Relaxed structures: R-3m LiRhO2(0001) on I-42d CuInS2(101)

8 cells of LiRhO2(0001) on 2 of CuInS2(101), with [10-10] along [010]; the film is strained by +4.6% and +2.1% in the plane and −3.1% along its normal. The learned potential PET-MAD placed the film on the substrate, for up to three pairs of terminations. DFT then relaxed up to 6 Å on each side of the interface, with the rest of the substrate held and the rest of the film rigid, and the same atoms of each slab alone.

The interface (20 Cu, 20 In, 32 Li, 64 O, 32 Rh and 40 S atoms), relaxed in r2SCAN+rVV10:
208
Lattice="5.4971 0 0 0 12.3887 0 0 0 56" pbc="T T F"
S 1.353 5.666 6.603
S 4.101 11.86 6.603
S 4.359 3.288 7.804
S 1.611 9.483 7.804
In 3.139 1.217 7.888
In 0.39 7.411 7.888
In 2.766 5.019 8.468
In 0.017 11.214 8.468
S 1.266 0.827 9.385
S 4.014 7.021 9.385
Cu 5.394 2.672 9.743
Cu 2.646 8.867 9.743
S 1.237 4.461 10.387
S 3.985 10.655 10.387
Cu 2.767 0.115 10.989
Cu 0.018 6.309 10.989
S 4.109 1.922 11.499
S 1.361 8.117 11.499
In 2.748 3.852 12.247
In 0 10.046 12.247
S 4.282 5.705 12.863
S 1.534 11.899 12.863
In 0 1.364 13.479
In 2.748 7.559 13.479
S 1.374 3.289 14.237
S 4.123 9.483 14.237
Cu 0 5.071 14.71
Cu 2.748 11.266 14.71
S 3.963 0.73 15.326
S 1.215 6.925 15.326
Cu 2.748 2.584 15.942
Cu 0 8.778 15.942
S 4.123 4.367 16.415
S 1.374 10.561 16.415
In 0 0.097 17.173
In 2.748 6.291 17.173
S 1.534 1.95 17.789
S 4.282 8.144 17.789
In 0 3.803 18.405
In 2.748 9.998 18.405
S 1.374 5.728 19.164
S 4.123 11.922 19.164
Cu 2.748 1.316 19.637
Cu 0 7.51 19.637
S 3.963 3.17 20.252
S 1.215 9.364 20.252
Cu 2.748 5.023 20.868
Cu 0 11.217 20.868
S 1.374 0.611 21.341
S 4.123 6.806 21.341
In 0 2.536 22.1
In 2.748 8.73 22.1
S 1.534 4.389 22.715
S 4.282 10.584 22.715
In 2.748 0.048 23.331
In 0 6.243 23.331
S 4.123 1.972 24.09
S 1.374 8.167 24.09
Cu 2.748 3.755 24.563
Cu 0 9.95 24.563
S 3.963 5.609 25.179
S 1.215 11.803 25.179
Cu 0.036 1.306 25.793
Cu 2.747 7.46 25.784
S 4.132 9.234 26.246
S 1.426 3.063 26.31
In 2.776 11.175 26.991
In 5.464 4.913 27.085
S 4.259 0.669 27.613
S 1.538 6.79 27.621
In 5.442 8.602 28.279
In 2.733 2.51 28.389
S 1.3 10.638 28.974
Cu 0.335 0.296 29.111
Cu 3.177 6.428 29.084
S 4.2 4.394 29.237
Cu 2.847 9.337 29.655
S 1.306 1.907 30.235
S 4.274 7.928 30.323
Cu 5.385 3.61 30.987
Li 2.27 0.52 32.022
Li 2.403 3.544 32.002
Li 2.272 6.756 32.067
Li 2.235 9.835 32.174
O 3.19 2.053 32.931
O 0.466 3.64 32.859
O 3.146 5.165 32.88
O 0.492 0.491 33.014
O 0.509 6.734 32.992
O 3.116 8.274 33
O 3.142 11.367 32.969
O 0.508 9.81 33.056
Rh 4.137 3.62 33.924
Rh 4.141 6.711 33.938
Rh 4.149 0.522 33.962
Rh 1.381 2.064 33.956
Rh 1.377 5.172 33.96
Rh 4.139 9.811 33.984
Rh 1.373 11.366 34.046
Rh 1.367 8.256 34.054
O 2.326 0.579 35.014
O 5.059 2.093 34.961
O 2.352 3.614 34.966
O 5.048 5.162 34.954
O 2.344 6.657 35.009
O 5.006 8.241 35.016
O 5.029 11.362 35.023
O 2.348 9.812 35.059
Li 3.18 2.062 36.227
Li 0.424 3.606 36.247
Li 3.176 5.165 36.223
Li 3.242 8.271 36.236
Li 3.251 11.327 36.24
Li 0.473 0.515 36.262
Li 0.435 6.698 36.261
Li 0.488 9.815 36.271
O 4.067 0.514 37.49
O 1.319 2.063 37.49
O 4.067 3.612 37.49
O 1.319 5.16 37.49
O 4.067 6.709 37.49
O 1.319 8.257 37.49
O 4.067 9.806 37.49
O 1.319 11.355 37.49
Rh 2.249 0.515 38.518
Rh 4.998 2.063 38.518
Rh 2.249 3.612 38.518
Rh 4.998 5.16 38.518
Rh 2.249 6.709 38.518
Rh 4.998 8.258 38.518
Rh 2.249 9.806 38.518
Rh 4.998 11.355 38.518
O 0.432 0.514 39.546
O 3.181 2.063 39.546
O 0.432 3.611 39.546
O 3.181 5.16 39.546
O 0.432 6.708 39.546
O 3.181 8.257 39.546
O 0.432 9.806 39.546
O 3.181 11.354 39.546
Li 4.082 0.515 40.775
Li 1.333 2.063 40.775
Li 4.082 3.612 40.775
Li 1.333 5.16 40.775
Li 4.082 6.709 40.775
Li 1.333 8.258 40.775
Li 4.082 9.806 40.775
Li 1.333 11.355 40.775
O 2.235 0.514 42.005
O 4.984 2.063 42.005
O 2.235 3.612 42.005
O 4.984 5.16 42.005
O 2.235 6.709 42.005
O 4.984 8.257 42.005
O 2.235 9.806 42.005
O 4.984 11.355 42.005
Rh 0.417 0.515 43.032
Rh 3.166 2.063 43.032
Rh 0.417 3.612 43.032
Rh 3.166 5.16 43.032
Rh 0.417 6.709 43.032
Rh 3.166 8.258 43.032
Rh 0.417 9.806 43.032
Rh 3.166 11.355 43.032
O 4.097 0.514 44.06
O 1.348 2.063 44.06
O 4.097 3.611 44.06
O 1.348 5.16 44.06
O 4.097 6.708 44.06
O 1.348 8.257 44.06
O 4.097 9.806 44.06
O 1.348 11.354 44.06
Li 2.229 0.513 45.282
Li 4.992 2.069 45.254
Li 2.229 3.61 45.282
Li 4.992 5.166 45.254
Li 2.229 6.707 45.282
Li 4.992 8.263 45.254
Li 2.229 9.804 45.282
Li 4.992 11.36 45.254
O 0.402 0.514 46.516
O 3.062 2.064 46.484
O 0.402 3.611 46.516
O 3.062 5.161 46.484
O 0.402 6.708 46.516
O 3.062 8.258 46.484
O 0.402 9.805 46.516
O 3.062 11.355 46.484
Rh 4.051 0.515 47.476
Rh 4.051 3.612 47.476
Rh 4.051 6.71 47.476
Rh 4.051 9.807 47.476
Rh 1.279 2.064 47.569
Rh 1.279 5.161 47.569
Rh 1.279 8.258 47.569
Rh 1.279 11.355 47.569
O 4.913 2.062 48.514
O 4.913 5.16 48.514
O 4.913 8.257 48.514
O 4.913 11.354 48.514
O 2.29 0.513 48.6
O 2.29 3.61 48.6
O 2.29 6.708 48.6
O 2.29 9.805 48.6
Li 3.186 2.063 49.338
Li 3.186 5.161 49.338
Li 3.186 8.258 49.338
Li 3.186 11.355 49.338

The strained slab of R-3m LiRhO2(0001) alone (32 Li, 64 O and 32 Rh atoms), relaxed in r2SCAN+rVV10:
128
Lattice="5.4971 0 0 0 12.3887 0 0 0 30.24" pbc="T T F"
Li 2.317 0.487 6.521
Li 2.317 3.584 6.52
Li 2.317 6.682 6.52
Li 2.317 9.779 6.52
O 3.206 2.036 7.28
O 3.206 5.133 7.279
O 3.206 8.23 7.28
O 3.206 11.328 7.281
O 0.571 0.487 7.356
O 0.572 3.584 7.355
O 0.572 6.682 7.355
O 0.572 9.779 7.356
Rh 4.212 0.487 8.308
Rh 4.213 3.585 8.307
Rh 4.213 6.682 8.307
Rh 4.212 9.779 8.307
Rh 1.439 2.036 8.375
Rh 1.44 5.133 8.374
Rh 1.44 8.23 8.374
Rh 1.439 11.327 8.375
O 5.096 2.036 9.35
O 5.096 5.133 9.349
O 5.096 8.23 9.349
O 5.096 11.327 9.35
O 2.418 0.488 9.377
O 2.419 3.585 9.375
O 2.42 6.681 9.375
O 2.419 9.779 9.376
Li 0.514 0.499 10.615
Li 3.263 2.041 10.578
Li 0.495 3.595 10.616
Li 3.252 5.14 10.578
Li 0.492 6.69 10.616
Li 3.259 8.237 10.577
Li 0.5 9.79 10.616
Li 3.268 11.332 10.578
O 4.137 0.487 11.836
O 1.389 2.035 11.836
O 4.137 3.584 11.836
O 1.389 5.133 11.836
O 4.137 6.681 11.836
O 1.389 8.23 11.836
O 4.137 9.778 11.836
O 1.389 11.327 11.836
Rh 2.319 0.487 12.863
Rh 5.068 2.036 12.863
Rh 2.319 3.584 12.863
Rh 5.068 5.133 12.863
Rh 2.319 6.681 12.863
Rh 5.068 8.23 12.863
Rh 2.319 9.779 12.863
Rh 5.068 11.327 12.863
O 0.502 0.487 13.892
O 3.251 2.035 13.892
O 0.502 3.584 13.892
O 3.251 5.132 13.892
O 0.502 6.681 13.892
O 3.251 8.229 13.892
O 0.502 9.778 13.892
O 3.251 11.327 13.892
Li 4.152 0.487 15.12
Li 1.403 2.036 15.12
Li 4.152 3.584 15.12
Li 1.403 5.133 15.12
Li 4.152 6.681 15.12
Li 1.403 8.23 15.12
Li 4.152 9.779 15.12
Li 1.403 11.327 15.12
O 2.305 0.487 16.35
O 5.053 2.035 16.35
O 2.305 3.584 16.35
O 5.053 5.133 16.35
O 2.305 6.681 16.35
O 5.053 8.23 16.35
O 2.305 9.778 16.35
O 5.053 11.327 16.35
Rh 0.487 0.487 17.377
Rh 3.235 2.036 17.377
Rh 0.487 3.584 17.377
Rh 3.235 5.133 17.377
Rh 0.487 6.681 17.377
Rh 3.235 8.23 17.377
Rh 0.487 9.779 17.377
Rh 3.235 11.327 17.377
O 4.167 0.487 18.406
O 1.418 2.035 18.406
O 4.167 3.584 18.406
O 1.418 5.132 18.406
O 4.167 6.681 18.406
O 1.418 8.229 18.406
O 4.167 9.778 18.406
O 1.418 11.327 18.406
Li 2.299 0.485 19.628
Li 5.061 2.041 19.6
Li 2.299 3.582 19.628
Li 5.061 5.138 19.6
Li 2.299 6.68 19.628
Li 5.061 8.235 19.6
Li 2.299 9.777 19.628
Li 5.061 11.333 19.6
O 3.132 2.036 20.83
O 3.132 5.133 20.83
O 3.132 8.231 20.83
O 3.132 11.328 20.83
O 0.472 0.486 20.861
O 0.472 3.583 20.861
O 0.472 6.68 20.861
O 0.472 9.778 20.861
Rh 4.121 0.488 21.822
Rh 4.121 3.585 21.822
Rh 4.121 6.682 21.822
Rh 4.121 9.779 21.822
Rh 1.349 2.036 21.915
Rh 1.349 5.133 21.915
Rh 1.349 8.23 21.915
Rh 1.349 11.328 21.915
O 2.36 0.486 22.945
O 4.983 2.035 22.86
O 2.36 3.583 22.945
O 4.983 5.132 22.86
O 2.36 6.68 22.945
O 4.983 8.229 22.86
O 2.36 9.777 22.945
O 4.983 11.326 22.86
Li 3.256 2.036 23.684
Li 3.256 5.133 23.684
Li 3.256 8.23 23.684
Li 3.256 11.328 23.684

The interface (20 Cu, 20 In, 32 Li, 64 O, 32 Rh and 40 S atoms), relaxed in r2SCAN+rVV10:
208
Lattice="5.4971 0 0 0 12.3887 0 0 0 56" pbc="T T F"
S 1.465 2.058 6.713
S 4.213 8.253 6.713
Cu 5.491 0.662 7.35
Cu 2.743 6.857 7.35
Cu 0.31 3.42 8.001
Cu 3.058 9.614 8.001
S 1.242 5.568 8.18
S 3.99 11.762 8.18
In 2.645 1.441 8.761
In 5.393 7.635 8.761
S 4.224 3.237 9.545
S 1.476 9.432 9.545
In 2.75 5.154 10.129
In 0.001 11.348 10.129
S 1.394 0.859 10.868
S 4.143 7.053 10.868
Cu 0.013 2.629 11.351
Cu 2.761 8.823 11.351
S 1.215 4.486 11.963
S 3.963 10.68 11.963
Cu 2.748 0.145 12.579
Cu 0 6.339 12.579
S 4.123 1.927 13.052
S 1.374 8.122 13.052
In 2.748 3.852 13.81
In 0 10.046 13.81
S 4.282 5.705 14.426
S 1.534 11.899 14.426
In 0 1.364 15.042
In 2.748 7.559 15.042
S 1.374 3.289 15.801
S 4.123 9.483 15.801
Cu 0 5.071 16.274
Cu 2.748 11.266 16.274
S 3.963 0.73 16.889
S 1.215 6.925 16.889
Cu 2.748 2.584 17.505
Cu 0 8.778 17.505
S 4.123 4.367 17.978
S 1.374 10.561 17.978
In 0 0.097 18.737
In 2.748 6.291 18.737
S 1.534 1.95 19.353
S 4.282 8.144 19.353
In 0 3.803 19.968
In 2.748 9.998 19.968
S 1.374 5.728 20.727
S 4.123 11.922 20.727
Cu 2.748 1.316 21.2
Cu 0 7.51 21.2
S 3.963 3.17 21.816
S 1.215 9.364 21.816
Cu 2.748 5.023 22.431
Cu 0 11.217 22.431
S 1.374 0.611 22.904
S 4.123 6.806 22.904
In 0 2.536 23.663
In 2.748 8.73 23.663
S 1.534 4.389 24.279
S 4.282 10.584 24.279
In 2.748 0.048 24.895
In 0 6.243 24.895
S 1.351 8.179 25.636
S 4.144 1.958 25.685
Cu 2.709 3.716 26.191
Cu 0.024 10.006 26.172
S 3.942 5.622 26.68
S 1.228 11.869 26.779
Cu 2.677 7.421 27.418
Cu 5.462 1.326 27.504
S 3.932 9.345 27.718
S 1.491 2.961 27.984
In 0.047 4.885 28.442
In 2.836 11.44 28.686
In 0.538 8.842 28.829
S 1.538 6.709 29.274
S 4.309 0.835 29.455
S 4.088 4.681 30.337
In 2.692 2.639 30.411
S 1.325 10.511 30.358
Li 5.142 0.047 31.819
Li 5.072 6.261 31.94
Li 5.239 3.302 31.958
Li 5.101 9.428 32.078
O 0.512 1.661 32.848
O 3.256 3.118 32.864
O 0.518 4.755 32.931
O 0.45 7.844 32.948
O 3.315 0.094 32.951
O 3.305 6.334 33.008
O 3.339 9.403 33.038
O 0.437 10.962 32.998
Rh 1.466 0.114 33.91
Rh 4.197 1.638 33.91
Rh 1.464 3.191 33.911
Rh 4.189 4.747 33.923
Rh 1.462 6.298 33.934
Rh 1.455 9.404 33.949
Rh 4.188 7.846 34.021
Rh 4.186 10.963 34.024
O 2.395 1.648 34.932
O 5.153 3.195 34.937
O 2.377 4.733 34.94
O 5.171 0.168 34.98
O 5.133 6.23 34.979
O 2.337 7.853 34.989
O 5.166 9.409 35.02
O 2.323 10.967 34.985
Li 3.231 0.128 36.229
Li 0.475 1.656 36.196
Li 3.262 3.206 36.209
Li 0.504 4.755 36.194
Li 3.277 6.292 36.226
Li 0.567 7.886 36.208
Li 3.272 9.399 36.236
Li 0.545 10.953 36.2
O 1.379 0.111 37.459
O 4.127 1.659 37.459
O 1.379 3.208 37.459
O 4.127 4.757 37.459
O 1.379 6.305 37.459
O 4.127 7.854 37.459
O 1.379 9.402 37.459
O 4.127 10.951 37.459
Rh 5.058 0.111 38.486
Rh 2.309 1.66 38.486
Rh 5.058 3.208 38.486
Rh 2.309 4.757 38.486
Rh 5.058 6.305 38.486
Rh 2.309 7.854 38.486
Rh 5.058 9.402 38.486
Rh 2.309 10.951 38.486
O 3.241 0.111 39.514
O 0.492 1.659 39.514
O 3.241 3.208 39.514
O 0.492 4.756 39.514
O 3.241 6.305 39.514
O 0.492 7.854 39.514
O 3.241 9.402 39.514
O 0.492 10.951 39.514
Li 1.393 0.111 40.743
Li 4.142 1.66 40.743
Li 1.393 3.208 40.743
Li 4.142 4.757 40.743
Li 1.393 6.305 40.743
Li 4.142 7.854 40.743
Li 1.393 9.403 40.743
Li 4.142 10.951 40.743
O 5.043 0.111 41.973
O 2.295 1.659 41.973
O 5.043 3.208 41.973
O 2.295 4.757 41.973
O 5.043 6.305 41.973
O 2.295 7.854 41.973
O 5.043 9.402 41.973
O 2.295 10.951 41.973
Rh 3.225 0.111 43
Rh 0.477 1.66 43
Rh 3.225 3.208 43
Rh 0.477 4.757 43
Rh 3.225 6.305 43
Rh 0.477 7.854 43
Rh 3.225 9.402 43
Rh 0.477 10.951 43
O 1.408 0.111 44.029
O 4.157 1.659 44.029
O 1.408 3.208 44.029
O 4.157 4.756 44.029
O 1.408 6.305 44.029
O 4.157 7.854 44.029
O 1.408 9.402 44.029
O 4.157 10.951 44.029
Li 2.303 1.665 45.223
Li 2.303 4.762 45.223
Li 2.303 7.859 45.223
Li 2.303 10.957 45.223
Li 5.037 0.109 45.25
Li 5.037 3.206 45.25
Li 5.037 6.304 45.25
Li 5.037 9.401 45.25
O 3.21 0.11 46.484
O 0.373 1.66 46.453
O 3.21 3.207 46.484
O 0.373 4.757 46.453
O 3.21 6.304 46.484
O 0.373 7.855 46.453
O 3.21 9.402 46.484
O 0.373 10.952 46.453
Rh 1.363 0.112 47.445
Rh 1.363 3.209 47.445
Rh 1.363 6.306 47.445
Rh 1.363 9.403 47.445
Rh 4.088 1.66 47.537
Rh 4.088 4.757 47.537
Rh 4.088 7.854 47.537
Rh 4.088 10.952 47.537
O 2.224 1.659 48.483
O 2.224 4.756 48.483
O 2.224 7.853 48.483
O 2.224 10.95 48.483
O 5.099 0.11 48.568
O 5.099 3.207 48.568
O 5.099 6.304 48.568
O 5.099 9.401 48.568
Li 0.498 1.66 49.306
Li 0.498 4.757 49.306
Li 0.498 7.854 49.306
Li 0.498 10.951 49.306
